Relaxed structures: Cr(110) on SiO2(001) (α-cristobalite structure)

The metal film is strained to fit the substrate, and the learned potential PET-MAD placed it. DFT then relaxed the substrate's upper half and the film's two nearest planes, with the rest of the film rigid.

The substrate's slab alone (48 O and 24 Si atoms), relaxed in r2SCAN+rVV10:
72
Lattice="4.8969 0 0 0 14.6908 0 0 0 31.4772" pbc="T T F"
O 1.147 1.602 5.5
O 1.147 6.499 5.5
O 1.147 11.396 5.5
Si 1.541 2.886 6.191
Si 1.541 7.783 6.191
Si 1.541 12.68 6.191
O 3.012 3.51 6.319
O 3.012 8.407 6.319
O 3.012 13.304 6.319
O 0.602 3.777 7.143
O 0.602 8.673 7.143
O 0.602 13.57 7.143
Si 3.949 3.969 7.555
Si 3.949 8.866 7.555
Si 3.949 13.763 7.555
O 3.718 0.605 7.981
O 3.718 5.502 7.981
O 3.718 10.399 7.981
O 3.603 3.058 8.854
O 3.603 7.955 8.854
O 3.603 12.852 8.854
Si 3.369 1.516 9.265
Si 3.369 6.412 9.265
Si 3.369 11.309 9.265
O 1.819 1.313 9.672
O 1.819 6.21 9.672
O 1.819 11.107 9.672
O 4.269 1.137 10.552
O 4.269 6.034 10.552
O 4.269 10.931 10.552
Si 0.919 0.921 10.955
Si 0.919 5.818 10.955
Si 0.919 10.715 10.955
O 1.147 4.272 11.356
O 1.147 9.169 11.356
O 1.147 14.066 11.356
O 1.29 1.826 12.241
O 1.295 6.719 12.241
O 1.281 11.619 12.244
Si 1.518 3.373 12.648
Si 1.54 8.264 12.632
Si 1.51 13.163 12.646
O 3.095 8.481 13.006
O 3.059 3.587 13.074
O 3.054 13.371 13.064
O 0.613 3.762 13.927
O 0.648 8.66 13.92
O 0.608 13.558 13.928
Si 3.986 8.868 14.294
Si 3.956 13.744 14.348
Si 3.968 3.971 14.355
O 3.757 10.418 14.689
O 3.711 0.593 14.769
O 3.737 5.51 14.771
O 3.639 3.048 15.64
O 3.604 7.982 15.58
O 3.621 12.826 15.633
Si 3.368 6.456 16.04
Si 3.41 11.278 16.022
Si 3.394 1.518 16.065
O 1.808 6.266 16.405
O 1.871 11.041 16.448
O 1.848 1.355 16.507
O 4.354 10.782 17.24
O 4.336 1.042 17.294
O 4.295 6.075 17.302
Si 0.911 10.118 17.341
Si 0.906 0.406 17.4
Si 0.901 5.572 17.541
O 1.266 8.792 17.977
O 1.309 13.786 18.034
O 1.349 4.448 18.445

The substrate's slab alone (48 O and 24 Si atoms), relaxed in r2SCAN+rVV10:
72
Lattice="4.8969 0 0 0 14.6908 0 0 0 31.4772" pbc="T T F"
O 1.147 1.602 5.5
O 1.147 6.499 5.5
O 1.147 11.396 5.5
Si 1.541 2.886 6.191
Si 1.541 7.783 6.191
Si 1.541 12.68 6.191
O 3.012 3.51 6.319
O 3.012 8.407 6.319
O 3.012 13.304 6.319
O 0.602 3.777 7.143
O 0.602 8.673 7.143
O 0.602 13.57 7.143
Si 3.949 3.969 7.555
Si 3.949 8.866 7.555
Si 3.949 13.763 7.555
O 3.718 0.605 7.981
O 3.718 5.502 7.981
O 3.718 10.399 7.981
O 3.603 3.058 8.854
O 3.603 7.955 8.854
O 3.603 12.852 8.854
Si 3.369 1.516 9.265
Si 3.369 6.412 9.265
Si 3.369 11.309 9.265
O 1.819 1.313 9.672
O 1.819 6.21 9.672
O 1.819 11.107 9.672
O 4.269 1.137 10.552
O 4.269 6.034 10.552
O 4.269 10.931 10.552
Si 0.919 0.921 10.955
Si 0.919 5.818 10.955
Si 0.919 10.715 10.955
O 1.147 4.272 11.356
O 1.147 9.169 11.356
O 1.147 14.066 11.356
O 1.301 1.824 12.239
O 1.301 6.721 12.239
O 1.301 11.618 12.239
Si 1.528 3.37 12.64
Si 1.528 8.267 12.64
Si 1.528 13.164 12.64
O 3.076 3.586 13.044
O 3.076 8.483 13.044
O 3.076 13.38 13.044
O 0.629 3.761 13.924
O 0.629 8.658 13.924
O 0.629 13.555 13.924
Si 3.975 3.964 14.33
Si 3.975 8.861 14.33
Si 3.975 13.758 14.33
O 3.74 0.611 14.741
O 3.74 5.508 14.741
O 3.74 10.404 14.741
O 3.627 3.055 15.615
O 3.627 7.952 15.615
O 3.627 12.848 15.615
Si 3.396 1.52 16.041
Si 3.396 6.417 16.041
Si 3.396 11.314 16.041
O 1.848 1.327 16.454
O 1.848 6.224 16.454
O 1.848 11.121 16.454
O 4.334 1.06 17.274
O 4.334 5.957 17.274
O 4.334 10.854 17.274
Si 0.907 0.433 17.401
Si 0.907 5.33 17.401
Si 0.907 10.227 17.401
O 1.299 4.039 18.086
O 1.299 8.936 18.086
O 1.299 13.833 18.086

The strained film alone (48 Cr atoms), relaxed in r2SCAN+rVV10:
48
Lattice="4.8969 0 0 0 14.6908 0 0 0 31.4772" pbc="T T F"
Cr 1.547 0.04 20.151
Cr 3.996 0.04 20.151
Cr 2.363 2.489 20.151
Cr 4.812 2.489 20.151
Cr 0.731 4.937 20.151
Cr 3.179 4.937 20.151
Cr 1.547 7.386 20.151
Cr 3.996 7.386 20.151
Cr 2.363 9.834 20.151
Cr 4.812 9.834 20.151
Cr 0.731 12.283 20.151
Cr 3.179 12.283 20.151
Cr 0.731 1.264 22.251
Cr 3.179 1.264 22.251
Cr 1.547 3.713 22.251
Cr 3.995 3.713 22.251
Cr 2.363 6.161 22.251
Cr 4.811 6.161 22.251
Cr 0.731 8.61 22.251
Cr 3.179 8.61 22.251
Cr 1.547 11.058 22.251
Cr 3.995 11.058 22.251
Cr 2.363 13.507 22.251
Cr 4.811 13.507 22.251
Cr 1.547 0.04 24.354
Cr 3.995 0.04 24.354
Cr 2.363 2.489 24.354
Cr 4.811 2.489 24.354
Cr 0.731 4.937 24.354
Cr 3.179 4.937 24.354
Cr 1.547 7.386 24.354
Cr 3.995 7.386 24.354
Cr 2.363 9.834 24.354
Cr 4.811 9.834 24.354
Cr 0.731 12.283 24.354
Cr 3.179 12.283 24.354
Cr 0.731 1.264 26.436
Cr 3.179 1.264 26.436
Cr 1.547 3.713 26.436
Cr 3.995 3.713 26.436
Cr 2.363 6.161 26.436
Cr 4.811 6.161 26.436
Cr 0.731 8.61 26.436
Cr 3.179 8.61 26.436
Cr 1.547 11.058 26.436
Cr 3.995 11.058 26.436
Cr 2.363 13.507 26.436
Cr 4.811 13.507 26.436
